Relaxed structures from a DFT study of Cu substituting for Si at the Σ11 (113)[1-10] symmetric tilt grain boundary in fluorite NiSi2

They can include metastable forms and reference structures, such as a clean host or a free molecule. Learned potentials proposed many of the starting structures, and made any amorphous part.

A slab (CuNi42Si83), relaxed in r2SCAN with the first 21 atoms held:
126
Lattice="5.7128 -6.3158 0 5.7128 6.3158 0 0 0 35.05" pbc="T T F"
Ni 3.911 -2.376 16.39
Ni 7.72 -2.376 16.39
Ni 5.816 3.94 16.39
Si 3.719 -0.104 16.989
Si 7.528 -0.104 16.989
Si 5.624 6.212 16.989
Si 3.239 -3.394 18.323
Si 7.047 -3.394 18.323
Si 5.179 -1.893 18.329
Si 8.988 -1.893 18.329
Ni 1.791 0.472 18.328
Ni 5.599 0.472 18.328
Ni 9.408 0.472 18.328
Si 5.143 2.922 18.323
Si 7.084 4.423 18.329
Si 3.718 -0.099 19.673
Si 7.527 -0.099 19.673
Si 5.623 6.217 19.673
Ni 3.9 -2.373 20.252
Ni 7.709 -2.373 20.252
Ni 5.804 3.943 20.252
Si 5.75 -2.813 6.495
Si 3.846 3.503 6.495
Si 7.654 3.503 6.496
Ni 1.942 -0.481 6.908
Ni 5.751 -0.481 6.908
Ni 9.559 -0.481 6.908
Si 1.937 1.877 7.083
Si 5.745 1.877 7.083
Si 9.554 1.877 7.083
Si 5.752 -6.228 7.938
Si 3.847 0.088 7.938
Si 7.656 0.088 7.938
Ni 5.746 -3.956 8.575
Ni 3.842 2.36 8.575
Ni 7.651 2.36 8.575
Si 1.94 -1.658 8.81
Si 5.748 -1.658 8.81
Si 9.557 -1.658 8.81
Si 3.842 -3.403 9.695
Si 7.651 -3.403 9.694
Si 5.746 2.913 9.694
Ni 3.845 -1.087 10.037
Ni 7.654 -1.088 10.037
Ni 5.75 5.228 10.037
Si 5.742 -5.14 10.489
Si 3.838 1.175 10.488
Si 7.646 1.175 10.489
Si 1.941 -0.549 11.232
Si 5.749 -0.549 11.232
Si 9.558 -0.549 11.231
Ni 1.931 1.726 11.745
Ni 5.739 1.726 11.745
Ni 9.548 1.726 11.746
Si 3.85 -2.284 12.03
Si 7.658 -2.284 12.03
Si 5.754 4.032 12.03
Si 5.74 -4.031 12.956
Si 3.835 2.285 12.956
Si 7.644 2.285 12.956
Ni 1.946 -1.724 13.212
Ni 5.754 -1.724 13.212
Ni 9.563 -1.724 13.211
Si 1.932 0.534 13.732
Si 5.74 0.534 13.732
Si 9.549 0.534 13.732
Si 3.847 -1.196 14.479
Si 7.655 -1.197 14.479
Si 5.751 5.119 14.479
Ni 5.735 -5.24 14.958
Ni 3.83 1.077 14.959
Ni 7.638 1.076 14.957
Si 5.787 -2.893 15.269
Si 3.883 3.423 15.268
Si 7.691 3.422 15.268
Si 1.905 1.608 16.233
Si 5.714 1.608 16.233
Si 9.521 1.607 16.232
Si 1.896 1.616 20.432
Si 5.705 1.616 20.433
Si 9.513 1.614 20.415
Si 5.772 -2.89 21.384
Si 3.869 3.409 21.403
Si 7.682 3.425 21.384
Ni 5.71 -5.232 21.677
Ni 3.818 1.088 21.69
Ni 7.64 1.083 21.678
Si 3.833 -1.179 22.167
Si 7.639 -1.193 22.174
Si 5.739 5.123 22.174
Si 9.539 0.526 22.934
Si 1.916 0.551 22.927
Si 5.734 0.551 22.927
Ni 1.942 -1.709 23.414
Ni 5.729 -1.709 23.413
Ni 9.548 -1.738 23.412
Si 5.698 -4.016 23.687
Si 7.669 2.3 23.688
Si 3.827 2.264 23.773
Si 3.835 -2.304 24.62
Si 7.628 -2.276 24.614
Si 5.752 4.04 24.613
Ni 9.539 1.714 24.914
Ni 1.828 1.763 24.856
Ni 5.825 1.763 24.856
Si 9.55 -0.567 25.402
Si 1.98 -0.515 25.444
Si 5.697 -0.516 25.442
Cu 3.825 1.194 26.138
Si 5.736 -5.138 26.175
Si 7.63 1.18 26.176
Ni 7.656 -1.094 26.534
Ni 5.732 5.22 26.532
Ni 3.84 -1.214 26.577
Si 7.729 -3.446 26.982
Si 5.65 2.869 26.98
Si 3.832 -3.459 27.063
Si 1.904 -1.586 27.958
Si 5.768 -1.589 27.964
Si 9.547 -1.529 28.005
Ni 5.801 -3.935 28.063
Ni 7.577 2.383 28.064
Ni 3.834 2.479 28.229
Si 3.839 0.142 28.408
Si 5.778 -6.217 28.55
Si 7.602 0.101 28.552

A slab (CuNi42Si83), relaxed in r2SCAN with the first 21 atoms held:
126
Lattice="5.7128 -6.3158 0 5.7128 6.3158 0 0 0 35.05" pbc="T T F"
Ni 3.911 -2.376 16.39
Ni 7.72 -2.376 16.39
Ni 5.816 3.94 16.39
Si 3.719 -0.104 16.989
Si 7.528 -0.104 16.989
Si 5.624 6.212 16.989
Si 3.239 -3.394 18.323
Si 7.047 -3.394 18.323
Si 5.179 -1.893 18.329
Si 8.988 -1.893 18.329
Ni 1.791 0.472 18.328
Ni 5.599 0.472 18.328
Ni 9.408 0.472 18.328
Si 5.143 2.922 18.323
Si 7.084 4.423 18.329
Si 3.718 -0.099 19.673
Si 7.527 -0.099 19.673
Si 5.623 6.217 19.673
Ni 3.9 -2.373 20.252
Ni 7.709 -2.373 20.252
Ni 5.804 3.943 20.252
Si 5.751 -2.815 6.496
Si 3.847 3.501 6.497
Si 7.656 3.501 6.497
Ni 1.943 -0.483 6.909
Ni 5.752 -0.483 6.908
Ni 9.56 -0.483 6.909
Si 1.938 1.875 7.084
Si 5.746 1.875 7.084
Si 9.555 1.875 7.084
Si 5.753 -6.23 7.939
Si 3.849 0.086 7.939
Si 7.657 0.086 7.939
Ni 5.747 -3.958 8.575
Ni 3.843 2.358 8.576
Ni 7.652 2.358 8.576
Si 1.941 -1.66 8.811
Si 5.749 -1.66 8.81
Si 9.558 -1.66 8.811
Si 3.843 -3.405 9.695
Si 7.652 -3.405 9.695
Si 5.747 2.91 9.695
Ni 3.846 -1.09 10.037
Ni 7.655 -1.09 10.038
Ni 5.75 5.226 10.038
Si 5.743 -5.143 10.489
Si 3.838 1.173 10.489
Si 7.647 1.173 10.489
Si 1.942 -0.551 11.232
Si 5.75 -0.552 11.232
Si 9.559 -0.551 11.232
Ni 1.931 1.724 11.746
Ni 5.741 1.724 11.746
Ni 9.55 1.724 11.746
Si 3.851 -2.286 12.031
Si 7.659 -2.286 12.031
Si 5.755 4.03 12.031
Si 5.741 -4.032 12.958
Si 3.836 2.284 12.957
Si 7.645 2.284 12.957
Ni 1.946 -1.725 13.212
Ni 5.755 -1.725 13.214
Ni 9.563 -1.725 13.213
Si 1.933 0.533 13.733
Si 5.742 0.533 13.734
Si 9.551 0.533 13.733
Si 3.847 -1.197 14.479
Si 7.656 -1.197 14.479
Si 5.752 5.118 14.479
Ni 5.735 -5.24 14.961
Ni 3.831 1.076 14.959
Ni 7.64 1.076 14.959
Si 5.788 -2.892 15.271
Si 3.883 3.423 15.27
Si 7.691 3.423 15.27
Si 1.907 1.608 16.232
Si 5.714 1.607 16.232
Si 9.522 1.608 16.233
Si 1.898 1.614 20.428
Si 5.702 1.611 20.42
Si 9.514 1.613 20.425
Si 5.777 -2.9 21.361
Si 3.874 3.426 21.39
Si 7.672 3.434 21.396
Ni 5.725 -5.232 21.693
Ni 3.82 1.086 21.702
Ni 7.627 1.092 21.699
Si 3.814 -1.188 22.167
Si 7.655 -1.187 22.16
Si 5.736 5.12 22.172
Si 1.916 0.538 22.935
Si 9.541 0.535 22.926
Si 5.73 0.557 22.943
Ni 5.743 -1.72 23.37
Ni 9.562 -1.722 23.435
Ni 1.906 -1.712 23.455
Si 5.73 -4.023 23.703
Si 3.823 2.294 23.714
Si 7.629 2.298 23.71
Si 3.851 -2.289 24.561
Si 7.629 -2.297 24.574
Si 5.734 4.076 24.705
Ni 1.91 1.731 24.903
Ni 9.546 1.731 24.897
Ni 5.725 1.789 24.937
Si 5.737 -0.515 25.347
Si 9.574 -0.551 25.424
Si 1.879 -0.536 25.466
Si 7.626 1.17 26.136
Si 5.738 -5.129 26.237
Si 3.82 1.185 26.163
Ni 3.865 -1.082 26.449
Ni 7.606 -1.096 26.463
Ni 5.72 5.24 26.709
Si 7.644 -3.365 27.003
Si 3.819 -3.339 26.957
Si 5.759 2.903 27.17
Si 2.029 -1.67 27.884
Si 9.447 -1.694 27.875
Ni 5.708 -3.725 27.997
Si 5.721 -1.462 28.008
Ni 3.773 2.305 28.076
Ni 7.759 2.271 28.066
Cu 9.966 0.626 28.228
Si 3.754 0.032 28.541
Si 7.634 0.043 28.549

A slab (CuNi42Si83), relaxed in r2SCAN with the first 21 atoms held:
126
Lattice="5.7128 -6.3158 0 5.7128 6.3158 0 0 0 35.05" pbc="T T F"
Ni 3.911 -2.376 16.39
Ni 7.72 -2.376 16.39
Ni 5.816 3.94 16.39
Si 3.719 -0.104 16.989
Si 7.528 -0.104 16.989
Si 5.624 6.212 16.989
Si 3.239 -3.394 18.323
Si 7.047 -3.394 18.323
Si 5.179 -1.893 18.329
Si 8.988 -1.893 18.329
Ni 1.791 0.472 18.328
Ni 5.599 0.472 18.328
Ni 9.408 0.472 18.328
Si 5.143 2.922 18.323
Si 7.084 4.423 18.329
Si 3.718 -0.099 19.673
Si 7.527 -0.099 19.673
Si 5.623 6.217 19.673
Ni 3.9 -2.373 20.252
Ni 7.709 -2.373 20.252
Ni 5.804 3.943 20.252
Si 5.782 -2.841 6.502
Si 7.619 3.476 6.5
Si 3.851 3.517 6.646
Ni 9.565 -0.432 6.771
Ni 1.884 -0.521 6.908
Ni 5.819 -0.522 6.91
Si 1.926 1.82 7.096
Si 5.767 1.817 7.096
Si 9.559 1.872 7.051
Si 3.851 -0.022 7.903
Si 7.743 -0.007 7.998
Si 11.388 -0.004 7.996
Ni 3.848 2.199 8.539
Ni 5.748 -3.994 8.564
Ni 7.662 2.322 8.561
Si 1.941 -1.699 8.809
Si 5.756 -1.699 8.811
Cu 9.56 -1.695 8.862
Si 7.703 -3.397 9.648
Si 5.707 2.919 9.646
Si 3.848 -3.452 9.684
Ni 3.851 -1.143 10.034
Ni 7.563 -1.091 10.102
Ni 5.852 5.224 10.101
Si 5.759 -5.156 10.486
Si 3.84 1.13 10.49
Si 7.63 1.162 10.486
Si 9.564 -0.596 11.164
Si 1.982 -0.559 11.258
Si 5.718 -0.558 11.257
Ni 1.943 1.722 11.749
Ni 5.732 1.723 11.749
Ni 9.55 1.695 11.739
Si 3.852 -2.318 12.03
Si 7.658 -2.295 12.04
Si 5.76 4.022 12.039
Si 5.742 -4.045 12.946
Si 7.646 2.271 12.946
Si 3.838 2.29 12.952
Ni 1.963 -1.742 13.233
Ni 5.743 -1.741 13.233
Ni 9.566 -1.729 13.216
Si 1.934 0.523 13.729
Si 5.739 0.524 13.729
Si 9.55 0.517 13.714
Si 3.847 -1.198 14.487
Si 7.655 -1.203 14.471
Si 5.754 5.113 14.471
Ni 5.735 -5.247 14.957
Ni 3.831 1.075 14.959
Ni 7.639 1.069 14.957
Si 5.786 -2.904 15.274
Si 3.883 3.42 15.268
Si 7.693 3.411 15.275
Si 1.905 1.608 16.229
Si 5.716 1.608 16.228
Si 9.523 1.606 16.224
Si 1.895 1.613 20.427
Si 5.702 1.613 20.426
Si 9.511 1.614 20.426
Si 5.774 -2.889 21.383
Si 3.87 3.426 21.383
Si 7.679 3.427 21.383
Ni 5.723 -5.227 21.7
Ni 3.818 1.089 21.701
Ni 7.627 1.089 21.7
Si 3.831 -1.188 22.165
Si 7.64 -1.188 22.165
Si 5.735 5.128 22.164
Si 1.921 0.548 22.94
Si 5.729 0.548 22.94
Si 9.538 0.548 22.939
Ni 1.929 -1.716 23.414
Ni 5.738 -1.716 23.414
Ni 9.546 -1.716 23.414
Si 5.726 -4.016 23.712
Si 3.821 2.3 23.712
Si 7.629 2.3 23.712
Si 3.833 -2.266 24.616
Si 7.642 -2.266 24.616
Si 5.737 4.05 24.616
Ni 1.917 1.759 24.918
Ni 5.725 1.759 24.918
Ni 9.534 1.759 24.918
Si 1.929 -0.529 25.398
Si 5.738 -0.529 25.398
Si 9.546 -0.529 25.398
Si 5.727 -5.104 26.185
Si 3.823 1.211 26.185
Si 7.631 1.211 26.185
Ni 3.833 -1.063 26.527
Ni 7.642 -1.063 26.528
Ni 5.737 5.253 26.528
Si 3.83 -3.353 27.045
Si 7.639 -3.353 27.045
Si 5.735 2.962 27.045
Si 1.924 -1.546 27.978
Si 5.732 -1.546 27.979
Si 9.541 -1.546 27.979
Ni 5.734 -3.908 28.075
Ni 3.83 2.407 28.075
Ni 7.638 2.408 28.075
Si 5.738 -6.204 28.562
Si 3.833 0.112 28.562
Si 7.642 0.112 28.562

A slab (CuNi42Si83), relaxed in r2SCAN with the first 21 atoms held:
126
Lattice="5.7128 -6.3158 0 5.7128 6.3158 0 0 0 35.05" pbc="T T F"
Ni 3.911 -2.376 16.39
Ni 7.72 -2.376 16.39
Ni 5.816 3.94 16.39
Si 3.719 -0.104 16.989
Si 7.528 -0.104 16.989
Si 5.624 6.212 16.989
Si 3.239 -3.394 18.323
Si 7.047 -3.394 18.323
Si 5.179 -1.893 18.329
Si 8.988 -1.893 18.329
Ni 1.791 0.472 18.328
Ni 5.599 0.472 18.328
Ni 9.408 0.472 18.328
Si 5.143 2.922 18.323
Si 7.084 4.423 18.329
Si 3.718 -0.099 19.673
Si 7.527 -0.099 19.673
Si 5.623 6.217 19.673
Ni 3.9 -2.373 20.252
Ni 7.709 -2.373 20.252
Ni 5.804 3.943 20.252
Si 7.66 3.348 6.49
Si 5.859 -2.842 6.566
Si 3.746 3.476 6.563
Ni 1.95 -0.715 6.859
Ni 5.745 -0.5 6.916
Ni 9.581 -0.5 6.915
Si 5.77 1.84 7.099
Si 9.548 1.839 7.099
Cu 1.945 1.855 7.224
Si 0.13 0.131 7.859
Si 3.769 0.129 7.86
Si 7.663 0.053 7.961
Ni 5.671 -3.953 8.605
Ni 7.66 2.303 8.62
Ni 3.936 2.362 8.602
Si 1.945 -1.715 8.807
Si 5.747 -1.663 8.809
Si 9.57 -1.663 8.807
Si 7.66 -3.428 9.622
Si 3.823 -3.416 9.721
Si 5.783 2.899 9.721
Ni 3.844 -1.088 10.017
Ni 5.764 5.226 10.018
Ni 7.662 -1.118 10.053
Si 5.738 -5.151 10.488
Si 7.65 1.138 10.522
Si 3.851 1.167 10.486
Si 5.748 -0.558 11.227
Si 9.572 -0.559 11.228
Si 1.947 -0.549 11.219
Ni 1.937 1.714 11.739
Ni 5.75 1.713 11.773
Ni 9.547 1.713 11.773
Si 3.85 -2.288 12.022
Si 7.663 -2.306 12.024
Si 5.762 4.027 12.023
Si 5.749 -4.037 12.951
Si 3.836 2.279 12.952
Si 7.649 2.276 12.974
Ni 1.95 -1.728 13.207
Ni 5.753 -1.732 13.21
Ni 9.572 -1.732 13.21
Si 1.934 0.529 13.727
Si 5.742 0.524 13.743
Si 9.551 0.524 13.743
Si 3.847 -1.198 14.476
Si 7.658 -1.204 14.469
Si 5.756 5.117 14.476
Ni 5.74 -5.241 14.962
Ni 3.829 1.075 14.962
Ni 7.64 1.066 14.974
Si 5.788 -2.896 15.269
Si 3.883 3.42 15.269
Si 7.692 3.419 15.27
Si 1.907 1.607 16.233
Si 5.713 1.607 16.234
Si 9.526 1.606 16.234
Si 1.894 1.613 20.427
Si 5.702 1.613 20.427
Si 9.512 1.613 20.427
Si 5.774 -2.889 21.382
Si 3.87 3.426 21.383
Si 7.679 3.426 21.382
Ni 5.723 -5.227 21.701
Ni 3.818 1.089 21.701
Ni 7.627 1.089 21.7
Si 3.831 -1.188 22.165
Si 7.639 -1.188 22.165
Si 5.735 5.128 22.165
Si 1.921 0.548 22.94
Si 5.729 0.547 22.939
Si 9.538 0.548 22.939
Ni 1.929 -1.717 23.413
Ni 5.737 -1.717 23.413
Ni 9.546 -1.717 23.413
Si 5.725 -4.016 23.712
Si 3.821 2.3 23.712
Si 7.629 2.3 23.712
Si 3.833 -2.266 24.615
Si 7.641 -2.266 24.616
Si 5.737 4.05 24.615
Ni 1.917 1.759 24.918
Ni 5.725 1.759 24.917
Ni 9.534 1.759 24.917
Si 1.929 -0.53 25.398
Si 5.737 -0.53 25.398
Si 9.545 -0.53 25.398
Si 5.727 -5.105 26.185
Si 3.823 1.211 26.185
Si 7.631 1.211 26.184
Ni 3.833 -1.064 26.527
Ni 7.641 -1.063 26.528
Ni 5.737 5.253 26.527
Si 3.83 -3.354 27.044
Si 7.639 -3.354 27.045
Si 5.735 2.962 27.044
Si 1.923 -1.546 27.979
Si 5.732 -1.546 27.979
Si 9.541 -1.546 27.979
Ni 5.734 -3.909 28.075
Ni 3.83 2.407 28.075
Ni 7.638 2.408 28.074
Si 5.737 -6.204 28.562
Si 3.833 0.112 28.562
Si 7.642 0.112 28.562

A slab (CuNi42Si83), relaxed in r2SCAN with the first 21 atoms held:
126
Lattice="5.7128 -6.3158 0 5.7128 6.3158 0 0 0 35.05" pbc="T T F"
Ni 3.911 -2.376 16.39
Ni 7.72 -2.376 16.39
Ni 5.816 3.94 16.39
Si 3.719 -0.104 16.989
Si 7.528 -0.104 16.989
Si 5.624 6.212 16.989
Si 3.239 -3.394 18.323
Si 7.047 -3.394 18.323
Si 5.179 -1.893 18.329
Si 8.988 -1.893 18.329
Ni 1.791 0.472 18.328
Ni 5.599 0.472 18.328
Ni 9.408 0.472 18.328
Si 5.143 2.922 18.323
Si 7.084 4.423 18.329
Si 3.718 -0.099 19.673
Si 7.527 -0.099 19.673
Si 5.623 6.217 19.673
Ni 3.9 -2.373 20.252
Ni 7.709 -2.373 20.252
Ni 5.804 3.943 20.252
Si 5.767 -2.867 6.511
Si 7.583 3.436 6.523
Cu 8.108 -2.278 6.809
Ni 1.887 -0.577 6.915
Ni 5.894 -0.611 6.923
Ni 9.532 -0.285 6.973
Si 9.549 1.969 7.055
Si 1.852 1.732 7.211
Si 5.857 1.756 7.199
Si 3.884 0.02 7.81
Si 5.749 -6.235 7.977
Si 7.662 0.11 8.041
Ni 3.835 2.336 8.411
Ni 5.717 -3.984 8.634
Si 9.576 -1.68 8.749
Ni 7.684 2.349 8.655
Si 1.94 -1.683 8.834
Si 5.75 -1.698 8.858
Si 5.703 2.91 9.634
Si 3.848 -3.391 9.739
Si 7.683 -3.428 9.672
Ni 3.851 -1.058 10.016
Ni 7.674 -1.122 10.063
Ni 5.744 5.204 10.052
Si 3.835 1.198 10.414
Si 5.73 -5.167 10.527
Si 7.665 1.152 10.541
Si 1.948 -0.552 11.225
Si 5.752 -0.551 11.232
Si 9.565 -0.563 11.244
Ni 1.945 1.721 11.727
Ni 5.72 1.728 11.709
Ni 9.554 1.718 11.786
Si 3.853 -2.278 12.026
Si 7.667 -2.299 12.044
Si 5.748 4.021 12.032
Si 5.754 -4.032 12.96
Si 3.837 2.281 12.953
Si 7.631 2.284 12.952
Ni 1.948 -1.728 13.204
Ni 5.755 -1.724 13.21
Ni 9.566 -1.73 13.228
Si 1.941 0.53 13.723
Si 5.733 0.536 13.717
Si 9.553 0.525 13.753
Si 3.847 -1.199 14.48
Si 7.654 -1.197 14.48
Si 5.757 5.117 14.479
Ni 5.747 -5.24 14.961
Ni 3.833 1.074 14.957
Ni 7.628 1.077 14.954
Si 5.789 -2.89 15.27
Si 3.884 3.417 15.278
Si 7.69 3.426 15.268
Si 1.911 1.609 16.235
Si 5.712 1.607 16.235
Si 9.522 1.607 16.228
Si 1.895 1.613 20.427
Si 5.703 1.613 20.426
Si 9.512 1.614 20.426
Si 5.775 -2.888 21.382
Si 3.87 3.427 21.382
Si 7.679 3.428 21.382
Ni 5.723 -5.227 21.699
Ni 3.819 1.089 21.7
Ni 7.627 1.089 21.699
Si 3.831 -1.188 22.165
Si 7.64 -1.188 22.164
Si 5.736 5.128 22.164
Si 1.921 0.548 22.94
Si 5.729 0.548 22.94
Si 9.538 0.549 22.939
Ni 1.929 -1.716 23.414
Ni 5.738 -1.716 23.413
Ni 9.546 -1.716 23.413
Si 5.726 -4.016 23.712
Si 3.821 2.3 23.712
Si 7.63 2.3 23.712
Si 3.833 -2.265 24.616
Si 7.642 -2.265 24.616
Si 5.737 4.051 24.616
Ni 1.917 1.759 24.918
Ni 5.726 1.759 24.918
Ni 9.534 1.759 24.918
Si 1.929 -0.529 25.398
Si 5.738 -0.529 25.398
Si 9.546 -0.529 25.398
Si 5.727 -5.104 26.185
Si 3.823 1.212 26.185
Si 7.632 1.212 26.185
Ni 3.833 -1.063 26.528
Ni 7.642 -1.063 26.528
Ni 5.738 5.253 26.528
Si 3.831 -3.353 27.045
Si 7.64 -3.353 27.044
Si 5.736 2.963 27.044
Si 1.924 -1.544 27.978
Si 5.733 -1.545 27.978
Si 9.541 -1.544 27.978
Ni 5.735 -3.908 28.075
Ni 3.83 2.409 28.075
Ni 7.639 2.408 28.075
Si 5.738 -6.203 28.563
Si 3.834 0.113 28.563
Si 7.643 0.113 28.563
